Relaxed structures from a DFT study of these cases:
- tetrakis(tert-butoxo)hafnium adsorbed on amorphous MoO3 with 4.1 OH per nm² (a model of molybdenum's native oxide)
- the reaction O-H* + Hf(OtBu)4 → O-Hf(OtBu)3* + tBuOH (Hf(OtBu)4 = tetrakis(tert-butoxo)hafnium) on amorphous MoO3 with 4.1 OH per nm² (a model of molybdenum's native oxide)
- the reaction Hf(OtBu)4 → HfC16H36O4(H)* (in which the surface's O-H bond parts, with what it took from the surface in brackets; Hf(OtBu)4 = tetrakis(tert-butoxo)hafnium) on amorphous MoO3 with 4.1 OH per nm² (a model of molybdenum's native oxide)
- the reaction Hf(OtBu)4 → Hf(OtBu)3* + OtBu* (Hf(OtBu)4 = tetrakis(tert-butoxo)hafnium) on amorphous MoO3 with 4.1 OH per nm² (a model of molybdenum's native oxide)

They can include metastable forms and reference structures, such as a clean host or a free molecule. Learned potentials proposed many of the starting structures, and made any amorphous part.

A slab (C16H42HfMo24O79), relaxed in r2SCAN+rVV10 with the first 43 atoms held:
162
Lattice="13 0 0 -6.5 11.2583 0 0 0 35" pbc="T T F"
O -2.15 4.494 6
O -0.95 9.185 7.228
O 8.567 1.091 7.396
Mo -2.117 4.834 7.626
O -1.539 6.527 7.747
O 6.435 5.624 7.984
O 9.152 5.327 8.115
O -0.499 4.086 8.322
O 10.257 3.019 8.43
O 5.812 8.746 8.506
O 2.169 2.164 8.592
O 3.189 4.625 8.637
Mo -1.074 8.255 8.609
O 0.763 7.199 8.722
Mo 8.962 1.84 8.828
O 2.924 8.847 8.979
O 7.749 3.328 9.081
Mo 7.602 5.463 9.164
O -2.623 8.65 9.317
O 4.824 2.537 9.488
Mo 2.947 3.269 9.6
O 0.022 9.267 9.84
O 9.829 0.616 9.915
O -0.38 1.605 9.936
O 7.693 7.056 9.885
Mo 1.635 8.255 9.87
Mo -0.29 3.282 9.985
O -5.095 9.765 10.029
O 7.378 1.193 10.089
Mo 6.277 8.704 10.109
O -2.503 11.09 10.23
Mo 6.331 2.698 10.397
O 1.331 3.843 10.587
O 6.424 4.612 10.554
O -1.199 6.78 10.633
O 5.244 7.024 10.683
O 5.21 9.742 10.908
Mo -3.538 9.984 10.949
O 9.081 5.018 10.977
O -1.529 3.874 11.064
O 2.178 7.141 11.236
O 3.85 4.557 11.278
O 2.118 9.838 11.312
O 3.027 2.048 11.456
Mo 9.046 0.246 11.622
O 9.089 2.45 11.71
Mo 4.913 5.757 11.881
O -2.708 8.595 11.991
O 5.987 2.462 12.061
Mo 9.666 4.045 12.288
Mo -1.507 7.239 12.258
O -4.104 10.894 12.338
O 7.056 8.224 12.367
O 10.336 0.184 12.677
O 7.555 0.522 12.815
O 0.164 7.737 12.775
O -2.153 5.764 12.936
O 0.856 2.07 13.038
O 6.111 5.089 13.105
O 3.927 6.667 13.069
Mo 2.753 1.691 13.151
Mo 1.955 7.075 13.208
O 4.601 0.703 13.512
O 11.102 3.135 13.502
O 8.604 4.395 13.631
Mo 6.29 1.149 13.947
O 3.373 3.07 13.885
O 1.499 5.594 13.864
Mo 7.06 8.354 14.102
Mo -0.521 2.307 14.254
O -1.829 8.002 14.498
O 2.235 8.212 14.457
O 6.548 2.826 14.651
O -4.429 9.014 14.677
O 5.737 9.343 14.702
H -2.211 10.637 14.752
O 2.248 0.717 14.854
O 11.941 0.788 14.923
Mo 6.67 4.711 14.912
O 7.045 6.705 14.878
H 2.94 9.484 15.106
O 6.588 0.163 15.269
O 0.05 3.283 15.531
O 3.39 10.283 15.5
O -2.4 10.338 15.662
H -0.887 4.669 15.811
O 5.244 4.888 15.751
O -1.643 5.295 15.938
H 8.399 6.853 15.963
Mo -2.558 8.369 16.022
O 7.928 4.625 16.244
O -3.677 6.792 16.286
Mo 4.98 10.497 16.363
Mo -4.275 11.031 16.423
O 10.117 2.924 16.537
O -6.051 10.83 16.619
Mo 9.828 4.604 16.733
H 0.551 6.208 16.651
H 2.152 5.462 16.768
H 3.02 7.875 17.095
H 1.369 8.515 17.09
H 10.671 1.463 17.163
O -1.38 8.085 17.244
O -3.839 9.331 17.209
C 1.278 5.78 17.342
O 5.066 9.168 17.38
O 10.973 0.58 17.506
H 7.223 0.649 17.621
O 2.681 0.873 17.603
H 5.482 0.976 17.682
C 2.153 8.09 17.72
H 0.84 4.9 17.817
C 6.415 1.03 18.246
O 9.921 4.882 18.393
C 1.663 6.815 18.389
H 6.618 2.077 18.486
H 2.443 8.83 18.47
H -3.496 8.624 18.599
H 3.621 5.992 18.777
H 7.641 6.818 18.777
H 7.257 8.552 18.844
O 0.502 7.131 19.16
O -0.493 10.119 19.155
C 2.721 6.259 19.335
C 7.49 7.67 19.443
O -3.139 8.119 19.385
C 6.305 0.209 19.523
Hf -0.956 8.315 19.516
H 1.925 11.072 19.636
H 4.229 0.698 19.839
H 2.347 5.366 19.839
H 2.987 7.004 20.088
H 6.628 7.461 20.078
C 7.632 0.211 20.273
C -4.282 7.887 20.311
C 5.166 0.714 20.4
H 9.139 5.781 20.455
H 7.905 1.226 20.568
H -4.59 10.01 20.567
H 5.353 1.739 20.726
C 9.056 6.647 21.11
C -4.407 9.125 21.181
H 1.062 10.854 21.172
H 5.061 0.081 21.285
O -0.994 8.233 21.441
H -3.007 6.785 21.645
H 8.266 6.463 21.841
H -3.491 9.275 21.754
H 1.245 6.88 21.891
H 1.577 8.615 21.945
H 7.758 9.012 21.875
C 1.115 7.785 22.485
C -0.368 8.058 22.707
H -0.943 5.976 22.803
H -0.102 10.183 23.018
C -1.017 6.874 23.418
H 1.633 7.661 23.438
C -0.573 9.335 23.516
H -2.071 7.075 23.621
H -1.638 9.546 23.625
H -0.519 6.683 24.37
H -0.137 9.235 24.512

A slab (C16H42HfMo24O79), relaxed in r2SCAN+rVV10 with the first 43 atoms held:
162
Lattice="13 0 0 -6.5 11.2583 0 0 0 35" pbc="T T F"
O -2.15 4.494 6
O -0.95 9.185 7.228
O 8.567 1.091 7.396
Mo -2.117 4.834 7.626
O -1.539 6.527 7.747
O 6.435 5.624 7.984
O 9.152 5.327 8.115
O -0.499 4.086 8.322
O 10.257 3.019 8.43
O 5.812 8.746 8.506
O 2.169 2.164 8.592
O 3.189 4.625 8.637
Mo -1.074 8.255 8.609
O 0.763 7.199 8.722
Mo 8.962 1.84 8.828
O 2.924 8.847 8.979
O 7.749 3.328 9.081
Mo 7.602 5.463 9.164
O -2.623 8.65 9.317
O 4.824 2.537 9.488
Mo 2.947 3.269 9.6
O 0.022 9.267 9.84
O 9.829 0.616 9.915
O -0.38 1.605 9.936
O 7.693 7.056 9.885
Mo 1.635 8.255 9.87
Mo -0.29 3.282 9.985
O -5.095 9.765 10.029
O 7.378 1.193 10.089
Mo 6.277 8.704 10.109
O -2.503 11.09 10.23
Mo 6.331 2.698 10.397
O 1.331 3.843 10.587
O 6.424 4.612 10.554
O -1.199 6.78 10.633
O 5.244 7.024 10.683
O 5.21 9.742 10.908
Mo -3.538 9.984 10.949
O 9.081 5.018 10.977
O -1.529 3.874 11.064
O 2.178 7.141 11.236
O 3.85 4.557 11.278
O 2.118 9.838 11.312
O 3.038 2.054 11.463
Mo 9.039 0.248 11.621
O 9.086 2.448 11.701
Mo 4.908 5.763 11.887
O -2.724 8.579 11.969
O 5.979 2.458 12.058
Mo 9.672 4.04 12.278
Mo -1.515 7.226 12.265
O -4.09 10.895 12.347
O 7.042 8.218 12.365
O 10.336 0.189 12.668
O 7.553 0.522 12.828
O 0.156 7.74 12.767
O -2.126 5.724 12.927
O 0.854 2.004 13.03
Mo 2.76 1.675 13.143
O 6.118 5.13 13.106
O 3.913 6.674 13.071
Mo 1.946 7.076 13.213
O 4.592 0.723 13.535
O 11.102 3.087 13.491
O 8.613 4.392 13.619
O 3.328 3.059 13.911
O 1.485 5.592 13.856
Mo 6.293 1.174 13.955
Mo 7.002 8.359 14.096
Mo -0.527 2.251 14.238
O -1.903 7.937 14.43
O 2.204 8.204 14.478
O 6.566 2.854 14.618
O -4.592 9.214 14.662
O 5.587 9.241 14.662
H -2.198 10.595 14.74
O 2.226 0.71 14.915
O 11.951 0.725 14.914
Mo 6.734 4.746 14.916
O 7.132 6.716 14.889
H 2.816 9.509 15.071
O 6.59 0.218 15.3
O 3.28 10.331 15.418
O 0.065 3.228 15.502
O -2.404 10.291 15.643
O 5.313 4.909 15.769
H -0.795 4.6 15.953
Mo -2.417 8.301 16.053
O 7.992 4.602 16.23
O -1.497 5.248 16.204
H 8.513 6.845 16.16
Mo 4.868 10.429 16.294
Mo -4.336 10.853 16.334
O -3.547 6.704 16.372
O 10.159 2.885 16.504
O -6.094 10.627 16.565
Mo 9.882 4.556 16.812
H 10.714 1.435 17.122
H 5.31 1.69 17.115
H 2.428 3.13 17.082
O -1.095 8.093 17.051
H 1.845 4.79 17.246
O -3.802 9.192 17.159
H 6.933 2.369 17.342
O 4.854 9.101 17.313
O 10.975 0.534 17.458
O 2.613 0.592 17.677
C 5.991 2.137 17.843
C 2.364 3.98 17.763
H -0.225 10.658 17.756
H 0.233 2.278 18.039
H 3.375 4.317 18
H 7.865 0.099 18.075
H 5.547 3.067 18.205
H -0.38 3.919 18.306
O 9.843 4.711 18.486
C 0.389 11.144 18.515
H 6.95 8.413 18.593
C 0.211 3.113 18.743
H -3.963 9.566 18.758
C 6.224 1.169 18.996
C 1.626 3.595 19.041
H 8.303 7.406 19.171
H 0.523 10.455 19.351
O 4.955 0.812 19.538
C 7.455 8.021 19.478
H 1.101 5.628 19.554
O -4.132 9.986 19.643
H 8.026 2.124 19.718
O 2.322 2.521 19.668
H -0.279 2.789 19.664
Hf 3.093 0.792 19.88
H 6.27 10.457 19.874
C 1.594 4.769 20.013
H 6.75 7.382 20.011
C 7.044 1.832 20.096
H 2.611 5.058 20.287
C -5.1 9.142 20.401
H 6.534 2.726 20.46
C 6.743 10.053 20.772
H 7.182 1.145 20.932
H 1.049 4.5 20.919
H -3.542 7.961 21.304
H 5.99 9.491 21.326
H -5.911 10.873 21.404
C -4.362 8.611 21.613
O 2.958 0.61 21.801
H 7.955 8.031 22.237
H -3.962 9.436 22.198
H 2.166 3.051 22.416
H 4.625 2.563 22.46
H 5.213 1.014 23.081
C 3.063 1.209 23.085
H 1.009 1.883 23.071
C 4.465 1.795 23.221
C 2.009 2.305 23.195
H -2.924 10.599 24.046
H -4.662 10.949 24.018
C 2.83 0.131 24.139
H 4.608 2.247 24.205
H 2.057 2.797 24.169
H 2.897 0.554 25.143

A slab (C16H42HfMo24O79), relaxed in r2SCAN+rVV10 with the first 43 atoms held:
162
Lattice="13 0 0 -6.5 11.2583 0 0 0 35" pbc="T T F"
O -2.15 4.494 6
O -0.95 9.185 7.228
O 8.567 1.091 7.396
Mo -2.117 4.834 7.626
O -1.539 6.527 7.747
O 6.435 5.624 7.984
O 9.152 5.327 8.115
O -0.499 4.086 8.322
O 10.257 3.019 8.43
O 5.812 8.746 8.506
O 2.169 2.164 8.592
O 3.189 4.625 8.637
Mo -1.074 8.255 8.609
O 0.763 7.199 8.722
Mo 8.962 1.84 8.828
O 2.924 8.847 8.979
O 7.749 3.328 9.081
Mo 7.602 5.463 9.164
O -2.623 8.65 9.317
O 4.824 2.537 9.488
Mo 2.947 3.269 9.6
O 0.022 9.267 9.84
O 9.829 0.616 9.915
O -0.38 1.605 9.936
O 7.693 7.056 9.885
Mo 1.635 8.255 9.87
Mo -0.29 3.282 9.985
O -5.095 9.765 10.029
O 7.378 1.193 10.089
Mo 6.277 8.704 10.109
O -2.503 11.09 10.23
Mo 6.331 2.698 10.397
O 1.331 3.843 10.587
O 6.424 4.612 10.554
O -1.199 6.78 10.633
O 5.244 7.024 10.683
O 5.21 9.742 10.908
Mo -3.538 9.984 10.949
O 9.081 5.018 10.977
O -1.529 3.874 11.064
O 2.178 7.141 11.236
O 3.85 4.557 11.278
O 2.118 9.838 11.312
O 3.032 2.05 11.451
Mo 9.045 0.244 11.627
O 9.127 2.434 11.707
Mo 4.904 5.765 11.89
O -2.71 8.588 11.967
O 5.985 2.449 12.057
Mo 9.681 4.041 12.268
Mo -1.519 7.225 12.259
O 7.105 8.301 12.394
O -4.083 10.894 12.351
O 10.343 0.173 12.673
O 0.136 7.735 12.798
O 7.566 0.517 12.851
O -2.137 5.718 12.904
O 0.865 2.031 13.048
Mo 2.769 1.691 13.139
O 6.122 5.142 13.089
O 3.914 6.683 13.076
Mo 1.954 7.083 13.218
O 4.592 0.719 13.555
O 11.105 3.183 13.628
O 8.582 4.382 13.575
O 3.361 3.079 13.877
O 1.496 5.602 13.866
Mo 6.297 1.166 13.975
Mo 7.049 8.39 14.13
Mo -0.5 2.246 14.291
O -2.044 7.904 14.429
O 2.21 8.222 14.471
O 6.577 2.848 14.614
O 5.644 9.277 14.708
O -4.538 9.155 14.811
H -2.247 10.642 14.795
O 2.22 0.741 14.895
O 11.917 0.726 14.933
H -2.066 4.392 14.899
Mo 6.788 4.743 14.894
O 7.154 6.721 14.858
H 2.878 9.511 15.138
O 6.581 0.242 15.346
O 3.334 10.315 15.516
O 0.085 3.124 15.6
O -2.222 5.019 15.64
O -2.427 10.334 15.705
O 5.363 4.907 15.752
Mo -2.533 8.336 16.034
H 8.405 6.904 16.074
O 8.047 4.609 16.175
Mo 4.935 10.439 16.376
Mo -4.313 11.043 16.424
O -3.757 6.918 16.586
O -6.07 10.742 16.626
O -1.216 8.006 17.002
Mo 9.812 4.718 17.169
H 6.768 3.02 17.3
O 4.971 9.073 17.341
H 10.785 1.435 17.424
O 10.167 3.068 17.394
O -3.749 9.376 17.375
O 11.007 0.489 17.59
O 2.575 0.907 17.608
H 5.826 5.172 18.114
H 8.057 2.217 18.218
C 7.126 2.777 18.295
H -3.637 8.958 18.332
O -2.302 5.636 18.372
H -1.737 10.376 18.653
H 6.383 2.12 18.752
O 8.408 4.87 18.8
C 6.021 4.858 19.139
C 7.271 4 19.193
H -0.7 9.128 19.359
H 5.155 4.29 19.485
O -3.206 8.266 19.55
C -1.424 9.91 19.588
H -3.99 10.851 19.642
H -0.174 5.407 19.711
H 6.131 5.741 19.765
H -1.656 3.351 19.932
Hf -3.635 6.334 20.015
H -0.935 10.674 20.196
C -2.611 9.334 20.351
H 8.476 2.842 20.554
C 7.601 3.493 20.594
C -3.684 10.39 20.581
C -0.009 5.378 20.788
H 6.761 2.916 20.986
C -1.472 3.355 21.008
H 0.883 4.781 20.986
H 0.177 6.394 21.141
H -4.557 9.947 21.057
H -0.609 2.718 21.209
O -2.368 5.568 21.199
H -3.298 11.183 21.226
H 7.8 4.311 21.285
O 7.936 6.694 21.268
H 10.661 2.931 21.517
C -1.216 4.776 21.498
H -1.342 8.023 21.516
H 5.283 6.689 21.673
C -2.132 8.757 21.676
H 6.584 8.808 22.048
H 5.943 5.127 22.181
H -2.948 8.272 22.215
H -1.737 9.556 22.306
C 5.883 6.185 22.432
C 7.271 6.816 22.522
C 7.119 8.298 22.852
C -1.033 4.807 23.01
H -4.909 8.773 22.981
H -0.163 4.218 23.305
H 8.206 5.052 23.368
H -0.889 5.835 23.35
H 5.372 6.28 23.392
H -1.916 4.399 23.506
C 8.112 6.117 23.587
H 9.116 6.542 23.619
H 6.554 8.424 23.777
H 7.653 6.227 24.571

A slab (C16H42HfMo24O79), relaxed in r2SCAN+rVV10 with the first 43 atoms held:
162
Lattice="13 0 0 -6.5 11.2583 0 0 0 35" pbc="T T F"
O -2.15 4.494 6
O -0.95 9.185 7.228
O 8.567 1.091 7.396
Mo -2.117 4.834 7.626
O -1.539 6.527 7.747
O 6.435 5.624 7.984
O 9.152 5.327 8.115
O -0.499 4.086 8.322
O 10.257 3.019 8.43
O 5.812 8.746 8.506
O 2.169 2.164 8.592
O 3.189 4.625 8.637
Mo -1.074 8.255 8.609
O 0.763 7.199 8.722
Mo 8.962 1.84 8.828
O 2.924 8.847 8.979
O 7.749 3.328 9.081
Mo 7.602 5.463 9.164
O -2.623 8.65 9.317
O 4.824 2.537 9.488
Mo 2.947 3.269 9.6
O 0.022 9.267 9.84
O 9.829 0.616 9.915
O -0.38 1.605 9.936
O 7.693 7.056 9.885
Mo 1.635 8.255 9.87
Mo -0.29 3.282 9.985
O -5.095 9.765 10.029
O 7.378 1.193 10.089
Mo 6.277 8.704 10.109
O -2.503 11.09 10.23
Mo 6.331 2.698 10.397
O 1.331 3.843 10.587
O 6.424 4.612 10.554
O -1.199 6.78 10.633
O 5.244 7.024 10.683
O 5.21 9.742 10.908
Mo -3.538 9.984 10.949
O 9.081 5.018 10.977
O -1.529 3.874 11.064
O 2.178 7.141 11.236
O 3.85 4.557 11.278
O 2.118 9.838 11.312
O 3.031 2.049 11.468
Mo 9.036 0.248 11.62
O 9.073 2.453 11.708
Mo 4.916 5.755 11.885
O -2.726 8.58 11.971
O 5.989 2.455 12.06
Mo 9.669 4.043 12.28
Mo -1.506 7.243 12.258
O 7.056 8.226 12.342
O -4.093 10.89 12.345
O 10.339 0.195 12.659
O 7.553 0.505 12.843
O 0.167 7.744 12.767
O -2.142 5.761 12.932
O 0.837 2.03 12.997
O 6.099 5.085 13.129
O 3.925 6.669 13.067
Mo 2.744 1.68 13.157
Mo 1.951 7.068 13.207
O 11.08 3.096 13.492
O 4.601 0.725 13.554
O 8.612 4.409 13.622
O 1.487 5.573 13.824
O 3.33 3.067 13.903
Mo 6.3 1.158 13.973
Mo 7.033 8.368 14.073
Mo -0.528 2.272 14.218
O -1.838 8.075 14.449
O 2.217 8.179 14.482
O 6.6 2.841 14.641
O 5.667 9.309 14.646
O -4.481 9.074 14.651
H -2.207 10.707 14.804
O 2.184 0.714 14.861
O 11.919 0.788 14.937
Mo 6.738 4.719 14.921
O 7.077 6.711 14.854
H 2.886 9.521 15.062
O 6.585 0.22 15.333
O 3.34 10.348 15.387
O 0.036 3.294 15.469
H -0.882 4.593 15.654
O -1.639 5.244 15.744
O -2.419 10.379 15.7
O 5.338 4.878 15.805
H 8.416 6.837 15.762
Mo -2.569 8.394 15.989
O -3.678 6.809 16.149
O 8.037 4.636 16.239
H 1.102 5.971 16.334
Mo 4.903 10.438 16.332
Mo -4.355 10.992 16.413
O -6.135 10.708 16.588
Mo 9.927 4.749 16.761
H 2.791 6.21 16.807
O 10.193 3.07 16.891
C 1.754 6.359 17.118
H 1.571 7.429 17.224
O -1.461 7.895 17.197
O -3.861 9.311 17.182
H 10.716 1.421 17.276
O 4.85 9.059 17.275
O 10.932 0.493 17.526
H 1.1 3.716 17.521
O 2.528 0.831 17.618
H 0.671 9.735 17.681
H 2.769 3.954 18.045
C 1.725 4.145 18.303
O -2.784 5.398 18.335
C 1.47 5.642 18.433
H -1.578 10.561 18.389
H 1.423 11.059 18.582
H -3.606 8.574 18.662
C 1.069 10.028 18.655
O 0.096 5.84 18.753
H 7.045 8.494 18.791
H 1.923 9.389 18.89
H 1.505 3.635 19.243
H 3.381 6.166 19.308
H 5.6 0.597 19.38
Hf -1.365 6.926 19.367
O -3.395 7.97 19.41
C -1.195 10.804 19.382
H 7.624 6.172 19.508
C 2.319 6.233 19.556
H -5.256 9.89 19.639
H 2.06 7.281 19.71
C -0.012 9.904 19.727
O -0.468 8.564 19.772
C 7.384 8.865 19.76
H -2 10.67 20.107
C -4.538 7.972 20.349
H 6.524 8.887 20.431
H 2.148 5.691 20.489
C 7.981 6.537 20.473
H 8.79 5.894 20.818
H 7.422 0.012 21.129
H 0.272 4.409 21.131
O -1.709 6.158 21.1
C 0.547 10.246 21.105
H -1.267 3.553 21.248
H 7.159 6.482 21.188
H 1.366 9.568 21.354
H -3.709 9.558 21.554
C -4.027 8.52 21.67
C -0.56 4.179 21.796
H -0.232 10.139 21.862
H -3.181 7.929 22.018
C -1.241 5.466 22.248
H 0.579 6.625 22.322
H -4.818 8.483 22.421
H 9.847 4.519 22.596
H -0.183 3.615 22.652
C -0.258 6.376 22.978
C -2.442 5.147 23.135
H -0.75 7.307 23.269
H -2.95 6.064 23.44
H 0.132 5.892 23.876
H -2.124 4.614 24.033

A slab (C16H42HfMo24O79), relaxed in r2SCAN+rVV10 with the first 43 atoms held:
162
Lattice="13 0 0 -6.5 11.2583 0 0 0 35" pbc="T T F"
O -2.15 4.494 6
O -0.95 9.185 7.228
O 8.567 1.091 7.396
Mo -2.117 4.834 7.626
O -1.539 6.527 7.747
O 6.435 5.624 7.984
O 9.152 5.327 8.115
O -0.499 4.086 8.322
O 10.257 3.019 8.43
O 5.812 8.746 8.506
O 2.169 2.164 8.592
O 3.189 4.625 8.637
Mo -1.074 8.255 8.609
O 0.763 7.199 8.722
Mo 8.962 1.84 8.828
O 2.924 8.847 8.979
O 7.749 3.328 9.081
Mo 7.602 5.463 9.164
O -2.623 8.65 9.317
O 4.824 2.537 9.488
Mo 2.947 3.269 9.6
O 0.022 9.267 9.84
O 9.829 0.616 9.915
O -0.38 1.605 9.936
O 7.693 7.056 9.885
Mo 1.635 8.255 9.87
Mo -0.29 3.282 9.985
O -5.095 9.765 10.029
O 7.378 1.193 10.089
Mo 6.277 8.704 10.109
O -2.503 11.09 10.23
Mo 6.331 2.698 10.397
O 1.331 3.843 10.587
O 6.424 4.612 10.554
O -1.199 6.78 10.633
O 5.244 7.024 10.683
O 5.21 9.742 10.908
Mo -3.538 9.984 10.949
O 9.081 5.018 10.977
O -1.529 3.874 11.064
O 2.178 7.141 11.236
O 3.85 4.557 11.278
O 2.118 9.838 11.312
O 3.026 2.051 11.461
Mo 9.043 0.246 11.622
O 9.087 2.45 11.708
Mo 4.914 5.758 11.885
O -2.717 8.59 11.985
O 5.985 2.459 12.06
Mo 9.668 4.043 12.285
Mo -1.508 7.24 12.257
O -4.102 10.894 12.34
O 7.044 8.224 12.377
O 10.335 0.187 12.674
O 7.551 0.519 12.816
O 0.161 7.748 12.767
O -2.148 5.764 12.943
O 0.848 2.074 13.028
O 6.105 5.09 13.114
O 3.929 6.676 13.068
Mo 2.742 1.69 13.151
Mo 1.966 7.123 13.205
O 4.591 0.712 13.526
O 11.097 3.137 13.507
O 8.602 4.397 13.621
Mo 6.288 1.149 13.949
O 3.355 3.066 13.896
O 1.516 5.676 13.939
Mo 7.04 8.353 14.111
Mo -0.517 2.319 14.258
O 2.255 8.325 14.386
O -1.834 8.025 14.48
O 6.566 2.821 14.649
O -4.459 9.037 14.687
O 5.695 9.317 14.708
H -2.231 10.668 14.749
O 2.203 0.714 14.862
O 11.964 0.803 14.938
Mo 6.699 4.709 14.916
O 7.06 6.701 14.884
H 2.918 9.589 15.043
O 6.581 0.16 15.271
O 3.37 10.383 15.449
O 0.066 3.309 15.52
O -2.421 10.358 15.657
O 5.283 4.874 15.776
H -0.834 4.692 15.855
H 8.427 6.852 15.956
Mo -2.543 8.389 16.014
O -1.556 5.337 16.059
O 7.975 4.623 16.228
O -3.647 6.796 16.274
Mo 4.943 10.487 16.363
Mo -4.312 11.011 16.417
H 0.954 6.79 16.513
O 10.177 2.963 16.559
H 2.705 6.538 16.621
O -6.086 10.75 16.627
Mo 9.871 4.638 16.767
C 1.842 6.99 17.115
H 10.713 1.477 17.173
O -1.346 8.118 17.218
H 1.994 8.071 17.163
O -3.828 9.323 17.209
O 4.905 9.143 17.363
O 10.98 0.582 17.511
H 7.069 0.776 17.47
O 2.615 0.854 17.606
H 0.465 4.74 17.916
H 2.196 4.39 17.987
H 5.446 1.142 18.084
C 6.506 1.096 18.346
O 9.894 4.903 18.431
C 1.382 4.929 18.475
C 1.668 6.425 18.517
H 6.839 2.097 18.632
H -3.414 8.668 18.608
H 3.783 6.258 18.934
H 7.707 6.903 18.903
H 7.348 8.643 18.917
H 2.211 10.809 18.874
O 0.546 7.067 19.118
O -0.306 10.111 19.106
C 2.897 6.725 19.369
H 3.068 7.802 19.418
O -3.037 8.19 19.399
C 6.726 0.121 19.495
H 1.258 4.536 19.486
C 7.587 7.781 19.541
Hf -0.843 8.322 19.458
C 1.715 11.198 19.765
H 8.681 0.892 20.026
H 6.741 7.606 20.208
H 2.761 6.339 20.382
C -4.157 8.011 20.366
H 4.918 0.703 20.518
H -4.429 10.146 20.549
H 9.273 5.911 20.571
H 1.872 10.497 20.587
C 5.98 0.578 20.744
H 6.373 1.532 21.101
C -3.822 6.795 21.203
C -4.237 9.283 21.191
O -0.859 8.242 21.384
H -0.419 11.094 21.538
H 0.487 5.995 21.68
H -2.891 6.954 21.743
H -3.301 9.441 21.729
H 1.744 8.183 21.802
H 8.38 6.627 21.927
H -5.05 9.209 21.915
H -1.073 5.817 22.497
C -0.093 6.294 22.555
C -0.232 7.814 22.588
C 1.145 8.466 22.67
H 1.049 9.553 22.69
H 0.412 5.932 23.452
H 1.671 8.15 23.573
H -2.09 7.802 23.704
H -1.225 9.347 23.739
C -1.102 8.262 23.758
H -0.645 7.981 24.709

A slab (C16H42HfMo24O79), relaxed in r2SCAN+rVV10 with the first 43 atoms held:
162
Lattice="13 0 0 -6.5 11.2583 0 0 0 35" pbc="T T F"
O -2.15 4.494 6
O -0.95 9.185 7.228
O 8.567 1.091 7.396
Mo -2.117 4.834 7.626
O -1.539 6.527 7.747
O 6.435 5.624 7.984
O 9.152 5.327 8.115
O -0.499 4.086 8.322
O 10.257 3.019 8.43
O 5.812 8.746 8.506
O 2.169 2.164 8.592
O 3.189 4.625 8.637
Mo -1.074 8.255 8.609
O 0.763 7.199 8.722
Mo 8.962 1.84 8.828
O 2.924 8.847 8.979
O 7.749 3.328 9.081
Mo 7.602 5.463 9.164
O -2.623 8.65 9.317
O 4.824 2.537 9.488
Mo 2.947 3.269 9.6
O 0.022 9.267 9.84
O 9.829 0.616 9.915
O -0.38 1.605 9.936
O 7.693 7.056 9.885
Mo 1.635 8.255 9.87
Mo -0.29 3.282 9.985
O -5.095 9.765 10.029
O 7.378 1.193 10.089
Mo 6.277 8.704 10.109
O -2.503 11.09 10.23
Mo 6.331 2.698 10.397
O 1.331 3.843 10.587
O 6.424 4.612 10.554
O -1.199 6.78 10.633
O 5.244 7.024 10.683
O 5.21 9.742 10.908
Mo -3.538 9.984 10.949
O 9.081 5.018 10.977
O -1.529 3.874 11.064
O 2.178 7.141 11.236
O 3.85 4.557 11.278
O 2.118 9.838 11.312
O 3.035 2.052 11.447
Mo 9.024 0.251 11.619
O 9.074 2.451 11.7
Mo 4.911 5.758 11.89
O -2.722 8.583 11.971
O 5.968 2.447 12.056
Mo 9.672 4.039 12.278
Mo -1.511 7.233 12.257
O -4.09 10.897 12.347
O 7.091 8.242 12.374
O 10.319 0.201 12.669
O 7.525 0.51 12.824
O 0.157 7.749 12.763
O -2.138 5.746 12.934
O 0.835 2.033 12.996
Mo 2.734 1.695 13.128
O 6.099 5.105 13.126
O 3.91 6.666 13.071
Mo 1.939 7.049 13.203
O 11.092 3.093 13.498
O 4.552 0.73 13.591
O 8.608 4.395 13.613
O 1.451 5.544 13.77
O 3.308 3.083 13.881
Mo 6.276 1.154 13.969
Mo 7.046 8.354 14.11
Mo -0.532 2.25 14.236
O -1.881 8.021 14.426
O 2.178 8.132 14.511
O 6.585 2.827 14.636
O -4.521 9.116 14.745
O 5.641 9.252 14.669
O 2.127 0.749 14.879
O 11.954 0.719 14.907
Mo 6.743 4.721 14.928
O 7.132 6.698 14.876
H -2.28 10.719 14.868
H 2.823 9.47 15.069
O 6.574 0.185 15.303
O 3.29 10.304 15.369
O 0.063 3.216 15.504
O 5.344 4.879 15.812
O -2.485 10.376 15.762
H -0.792 4.688 15.85
O -1.536 5.316 16.008
H 8.511 6.866 15.976
Mo -2.452 8.374 16.014
O 8.038 4.621 16.213
H 2.08 4.639 16.313
Mo 4.855 10.415 16.292
H 1.234 6.199 16.399
O -3.586 6.825 16.359
Mo -4.398 11.054 16.402
O 10.24 2.924 16.542
H 3.002 6.14 16.505
O -6.123 10.644 16.626
Mo 9.922 4.594 16.767
C 2.08 5.623 16.781
O -1.157 8.116 17.03
H 10.691 1.429 17.134
H 7.368 1.907 17.119
O 4.82 9.072 17.289
O -3.798 9.326 17.349
O 10.921 0.51 17.442
H 5.399 0.317 17.523
O 2.433 0.914 17.596
H -4.441 8.818 17.867
H 8.344 0.949 18.246
C 7.638 1.779 18.169
H 0.635 3.808 18.228
C 1.988 5.491 18.294
O 9.967 4.847 18.427
H -0.171 5.388 18.379
H 6.849 7.91 18.401
H 8.132 2.689 18.519
C 5.688 0.244 18.57
H 1.264 7.506 18.628
O 3.073 4.692 18.735
C 0.691 4.795 18.694
H 3.029 7.342 18.67
H -0.158 10.635 18.687
O 5.499 2.611 18.8
H 8.27 6.875 18.756
C 6.389 1.525 19.006
C 2.088 6.865 18.95
H 4.786 0.09 19.168
C 7.501 7.518 19.19
O 6.02 5.674 19.421
Hf 4.734 4.223 19.567
H 7.981 8.346 19.722
H 0.644 4.674 19.777
H 2.051 6.771 20.038
H 4.958 8.038 20.02
C 6.649 6.7 20.163
C 6.759 1.45 20.486
H 7.454 0.628 20.673
H 7.234 2.381 20.808
H 8.279 5.417 20.755
C 5.58 7.587 20.796
H 5.863 1.293 21.088
C 7.536 6.062 21.228
O 4.442 3.963 21.444
H 4.942 6.987 21.449
H 6.029 8.385 21.392
H 1.813 3.829 21.7
H 8.057 6.82 21.818
H 6.923 5.459 21.902
H 3.199 1.763 22.157
H 2.383 5.415 22.242
C 2.336 4.355 22.501
C 3.742 3.789 22.664
C 3.688 2.297 22.974
H 4.697 1.899 23.095
H 1.76 4.248 23.422
H 4.555 5.601 23.52
H 5.522 4.15 23.831
C 4.505 4.536 23.754
H 3.13 2.111 23.894
H 4.014 4.417 24.722
